Relaxed structures from a DFT study of CH3NC(CH3)(O)O adsorbed on Cu(111)

They can include metastable forms and reference structures, such as a clean host or a free molecule. Learned potentials proposed many of the starting structures, and made any amorphous part.

A slab (C3Cu64H6NO2), relaxed in rev-vdW-DF2 with the first 32 atoms held:
76
Lattice="10.2041 0 0 -5.102 8.837 0 0 0 22.5" pbc="T T F"
Cu 1.276 0.736 6
Cu 3.826 0.736 6
Cu 6.378 0.736 6
Cu 8.929 0.736 6
Cu 0 2.946 6
Cu 2.551 2.946 6
Cu 5.102 2.946 6
Cu 7.653 2.946 6
Cu -1.276 5.155 6
Cu 1.275 5.155 6
Cu 3.826 5.155 6
Cu 6.378 5.155 6
Cu -2.551 7.364 6
Cu 0 7.364 6
Cu 2.551 7.364 6
Cu 5.102 7.364 6
Cu 0 0 8.083
Cu 2.551 0 8.083
Cu 5.102 0 8.083
Cu 7.653 0 8.083
Cu -1.276 2.209 8.083
Cu 1.275 2.209 8.083
Cu 3.826 2.209 8.083
Cu 6.378 2.209 8.083
Cu -2.551 4.418 8.083
Cu 0 4.418 8.083
Cu 2.551 4.418 8.083
Cu 5.102 4.418 8.083
Cu -3.827 6.628 8.083
Cu -1.276 6.628 8.083
Cu 1.276 6.628 8.083
Cu 3.826 6.628 8.083
Cu 0.036 1.515 10.077
Cu 7.595 1.499 10.095
Cu 3.801 3.691 10.134
Cu -2.579 5.896 10.143
Cu -0.021 5.899 10.143
Cu -1.299 8.111 10.142
Cu 3.801 8.067 10.09
Cu 2.523 1.475 10.188
Cu 5.103 1.461 10.198
Cu -1.297 3.671 10.187
Cu 1.241 3.694 10.182
Cu 6.363 3.683 10.172
Cu 2.52 5.929 10.191
Cu 5.073 5.912 10.174
Cu -3.866 8.119 10.187
Cu 1.27 8.121 10.197
Cu 8.936 0.755 11.861
Cu 3.801 0.732 12.221
Cu 2.53 2.96 12.22
Cu 5.042 2.951 12.218
Cu 3.779 5.146 12.215
Cu -1.312 5.176 12.195
Cu 1.238 5.172 12.212
Cu 6.339 5.161 12.204
Cu -2.57 7.357 12.197
Cu -0.063 7.353 12.184
Cu 1.282 0.76 12.322
Cu 0.013 2.98 12.314
Cu 7.551 2.971 12.286
Cu 5.049 7.312 12.287
Cu 2.521 7.377 12.348
Cu 6.354 0.738 12.382
O 9.991 0.008 13.621
O 8.821 2.012 13.555
N 2.49 8.813 13.859
C 8.853 0.705 14.193
H 0.855 7.754 14.653
C 1.75 8.281 15.018
H 2.347 7.556 15.598
H 6.51 0.244 15.697
C 9.13 0.919 15.672
H -0.136 1.482 15.748
H 8.327 1.503 16.142
H 4.146 8.8 16.197

A slab (C3Cu64H6NO2), relaxed in rev-vdW-DF2 with the first 32 atoms held:
76
Lattice="10.2041 0 0 -5.102 8.837 0 0 0 22.5" pbc="T T F"
Cu 1.276 0.736 6
Cu 3.826 0.736 6
Cu 6.378 0.736 6
Cu 8.929 0.736 6
Cu 0 2.946 6
Cu 2.551 2.946 6
Cu 5.102 2.946 6
Cu 7.653 2.946 6
Cu -1.276 5.155 6
Cu 1.275 5.155 6
Cu 3.826 5.155 6
Cu 6.378 5.155 6
Cu -2.551 7.364 6
Cu 0 7.364 6
Cu 2.551 7.364 6
Cu 5.102 7.364 6
Cu 0 0 8.083
Cu 2.551 0 8.083
Cu 5.102 0 8.083
Cu 7.653 0 8.083
Cu -1.276 2.209 8.083
Cu 1.275 2.209 8.083
Cu 3.826 2.209 8.083
Cu 6.378 2.209 8.083
Cu -2.551 4.418 8.083
Cu 0 4.418 8.083
Cu 2.551 4.418 8.083
Cu 5.102 4.418 8.083
Cu -3.827 6.628 8.083
Cu -1.276 6.628 8.083
Cu 1.276 6.628 8.083
Cu 3.826 6.628 8.083
Cu -0.02 1.489 10.146
Cu 1.249 3.689 10.133
Cu 3.805 3.698 10.127
Cu -2.572 5.909 10.142
Cu -0.03 5.901 10.117
Cu 2.516 5.904 10.121
Cu 5.083 5.905 10.148
Cu -3.841 8.124 10.143
Cu 3.807 8.12 10.141
Cu 2.57 1.478 10.193
Cu 5.087 1.497 10.216
Cu 7.61 1.482 10.198
Cu -1.329 3.677 10.17
Cu 6.36 3.692 10.167
Cu -1.293 8.147 10.172
Cu 1.252 8.139 10.16
Cu -0.019 7.311 12.146
Cu 8.956 0.721 12.197
Cu 1.273 0.753 12.215
Cu -0.013 2.961 12.192
Cu 2.487 2.985 12.197
Cu 4.994 3.111 12.165
Cu -1.3 5.176 12.184
Cu 1.243 5.164 12.19
Cu 3.767 5.235 12.177
Cu 6.367 5.225 12.203
Cu 2.552 7.346 12.171
Cu -2.574 7.388 12.191
Cu 5.096 7.389 12.213
Cu 6.382 0.628 12.338
Cu 7.662 3.003 12.296
Cu 3.807 0.782 12.412
O 7.101 1.863 13.776
N 5.059 0.746 13.953
O 5.125 3.096 14.052
C 5.786 1.984 14.443
H -0.551 7.586 14.413
C -0.079 8.461 14.894
H 0.925 8.16 15.24
H -0.694 8.71 15.778
C 6.044 2.032 15.946
H 6.585 2.965 16.146
H 6.656 1.189 16.29
H 5.093 2.055 16.495

A slab (C3Cu64H6NO2), relaxed in rev-vdW-DF2 with the first 32 atoms held:
76
Lattice="10.2041 0 0 -5.102 8.837 0 0 0 22.5" pbc="T T F"
Cu 1.276 0.736 6
Cu 3.826 0.736 6
Cu 6.378 0.736 6
Cu 8.929 0.736 6
Cu 0 2.946 6
Cu 2.551 2.946 6
Cu 5.102 2.946 6
Cu 7.653 2.946 6
Cu -1.276 5.155 6
Cu 1.275 5.155 6
Cu 3.826 5.155 6
Cu 6.378 5.155 6
Cu -2.551 7.364 6
Cu 0 7.364 6
Cu 2.551 7.364 6
Cu 5.102 7.364 6
Cu 0 0 8.083
Cu 2.551 0 8.083
Cu 5.102 0 8.083
Cu 7.653 0 8.083
Cu -1.276 2.209 8.083
Cu 1.275 2.209 8.083
Cu 3.826 2.209 8.083
Cu 6.378 2.209 8.083
Cu -2.551 4.418 8.083
Cu 0 4.418 8.083
Cu 2.551 4.418 8.083
Cu 5.102 4.418 8.083
Cu -3.827 6.628 8.083
Cu -1.276 6.628 8.083
Cu 1.276 6.628 8.083
Cu 3.826 6.628 8.083
Cu 2.53 1.489 10.137
Cu -2.574 5.899 10.134
Cu -0.019 5.902 10.118
Cu 2.526 5.904 10.115
Cu 5.077 5.901 10.133
Cu -3.854 8.117 10.141
Cu -1.294 8.114 10.139
Cu -0.035 1.501 10.184
Cu 5.094 1.492 10.163
Cu 7.645 1.482 10.191
Cu -1.296 3.68 10.196
Cu 1.221 3.683 10.164
Cu 3.823 3.683 10.165
Cu 6.363 3.683 10.162
Cu 1.25 8.137 10.167
Cu 3.804 8.132 10.158
Cu 1.284 0.737 12.178
Cu 3.771 0.728 12.178
Cu 2.513 2.97 12.178
Cu -1.299 5.216 12.164
Cu 1.253 5.197 12.164
Cu 3.776 5.188 12.187
Cu 6.35 5.216 12.176
Cu 2.511 7.349 12.177
Cu 5.088 7.346 12.186
Cu -2.573 7.379 12.207
Cu -0.038 7.368 12.188
Cu 6.329 0.676 12.29
Cu 8.946 0.694 12.25
Cu 4.994 3.009 12.303
Cu 7.655 3.036 12.267
Cu -0.007 2.978 12.353
O 6.341 2.231 13.366
O 9.109 0.717 14.191
N -0.233 2.836 14.309
H 0.548 4.768 14.557
C -0.736 1.746 14.868
C 0.143 3.954 15.175
H -0.723 4.357 15.728
H 0.924 3.669 15.901
C -0.929 1.65 16.361
H 8.895 0.654 16.61
H 8.55 2.407 16.698
H 0.011 1.832 16.901

A slab (C3Cu64H6NO2), relaxed in rev-vdW-DF2 with the first 32 atoms held:
76
Lattice="10.2041 0 0 -5.102 8.837 0 0 0 22.5" pbc="T T F"
Cu 1.276 0.736 6
Cu 3.826 0.736 6
Cu 6.378 0.736 6
Cu 8.929 0.736 6
Cu 0 2.946 6
Cu 2.551 2.946 6
Cu 5.102 2.946 6
Cu 7.653 2.946 6
Cu -1.276 5.155 6
Cu 1.275 5.155 6
Cu 3.826 5.155 6
Cu 6.378 5.155 6
Cu -2.551 7.364 6
Cu 0 7.364 6
Cu 2.551 7.364 6
Cu 5.102 7.364 6
Cu 0 0 8.083
Cu 2.551 0 8.083
Cu 5.102 0 8.083
Cu 7.653 0 8.083
Cu -1.276 2.209 8.083
Cu 1.275 2.209 8.083
Cu 3.826 2.209 8.083
Cu 6.378 2.209 8.083
Cu -2.551 4.418 8.083
Cu 0 4.418 8.083
Cu 2.551 4.418 8.083
Cu 5.102 4.418 8.083
Cu -3.827 6.628 8.083
Cu -1.276 6.628 8.083
Cu 1.276 6.628 8.083
Cu 3.826 6.628 8.083
Cu 5.041 1.517 10.082
Cu 7.656 1.5 10.111
Cu 1.252 3.692 10.121
Cu -2.57 5.906 10.144
Cu 5.092 5.906 10.149
Cu -3.839 8.111 10.146
Cu 1.263 8.052 10.08
Cu -0.041 1.472 10.177
Cu 2.538 1.474 10.177
Cu -1.32 3.686 10.175
Cu 3.824 3.695 10.172
Cu 6.371 3.676 10.204
Cu -0.027 5.913 10.175
Cu 2.539 5.913 10.172
Cu -1.267 8.125 10.213
Cu 3.796 8.132 10.202
Cu 6.28 0.699 11.876
Cu 1.24 0.747 12.212
Cu 0.004 2.977 12.177
Cu 2.507 2.973 12.196
Cu 1.252 5.144 12.194
Cu -1.309 5.163 12.206
Cu 3.815 5.174 12.207
Cu 6.367 5.179 12.215
Cu -2.582 7.374 12.22
Cu 5.096 7.382 12.214
Cu 3.764 0.751 12.334
Cu 5.078 3.001 12.298
Cu -0.046 7.334 12.336
Cu 2.562 7.346 12.294
Cu 8.877 0.761 12.358
Cu 7.631 2.939 12.356
O 5.292 1.484 13.633
O 1.354 8.313 13.621
N 7.688 1.524 13.867
C 6.431 0.796 14.218
H -0.837 2.531 14.633
C 8.476 2.009 15.014
H 7.912 2.727 15.634
C 6.154 0.629 15.704
H 8.827 1.184 15.659
H 5.21 0.078 15.797
H 6.95 0.052 16.191
H 6.045 1.603 16.199

A slab (C3Cu64H6NO2), relaxed in rev-vdW-DF2 with the first 32 atoms held:
76
Lattice="10.2041 0 0 -5.102 8.837 0 0 0 22.5" pbc="T T F"
Cu 1.276 0.736 6
Cu 3.826 0.736 6
Cu 6.378 0.736 6
Cu 8.929 0.736 6
Cu 0 2.946 6
Cu 2.551 2.946 6
Cu 5.102 2.946 6
Cu 7.653 2.946 6
Cu -1.276 5.155 6
Cu 1.275 5.155 6
Cu 3.826 5.155 6
Cu 6.378 5.155 6
Cu -2.551 7.364 6
Cu 0 7.364 6
Cu 2.551 7.364 6
Cu 5.102 7.364 6
Cu 0 0 8.083
Cu 2.551 0 8.083
Cu 5.102 0 8.083
Cu 7.653 0 8.083
Cu -1.276 2.209 8.083
Cu 1.275 2.209 8.083
Cu 3.826 2.209 8.083
Cu 6.378 2.209 8.083
Cu -2.551 4.418 8.083
Cu 0 4.418 8.083
Cu 2.551 4.418 8.083
Cu 5.102 4.418 8.083
Cu -3.827 6.628 8.083
Cu -1.276 6.628 8.083
Cu 1.276 6.628 8.083
Cu 3.826 6.628 8.083
Cu 7.636 1.49 10.137
Cu -2.572 5.902 10.112
Cu -0.027 5.901 10.126
Cu 2.531 5.898 10.134
Cu 5.085 5.903 10.13
Cu 1.249 8.112 10.135
Cu 3.806 8.118 10.137
Cu -0.004 1.491 10.191
Cu 2.51 1.478 10.207
Cu 5.07 1.491 10.156
Cu -1.275 3.684 10.153
Cu 1.259 3.678 10.188
Cu 3.802 3.682 10.159
Cu 6.336 3.689 10.161
Cu -3.853 8.143 10.173
Cu -1.302 8.135 10.162
Cu 6.376 0.73 12.173
Cu 8.865 0.729 12.188
Cu 7.622 2.963 12.173
Cu -1.315 5.193 12.175
Cu 1.242 5.213 12.177
Cu 3.801 5.216 12.176
Cu 6.363 5.187 12.178
Cu -2.575 7.344 12.162
Cu 5.052 7.35 12.175
Cu -0.024 7.367 12.188
Cu 2.514 7.377 12.206
Cu 1.192 0.695 12.346
Cu 3.804 0.671 12.278
Cu -0.056 2.983 12.274
Cu 2.503 3.027 12.265
Cu 5.149 3.015 12.298
O 3.817 2.216 13.367
O 0.131 2.935 14.215
N 1.039 0.832 14.307
H -3.411 7.692 14.573
C 0.636 1.953 14.877
C -3.471 8.629 15.148
H 2.656 0.063 15.456
H -4.072 8.424 16.048
C 0.761 2.171 16.365
H 0.401 3.174 16.613
H 1.81 2.068 16.681
H 0.173 1.428 16.925
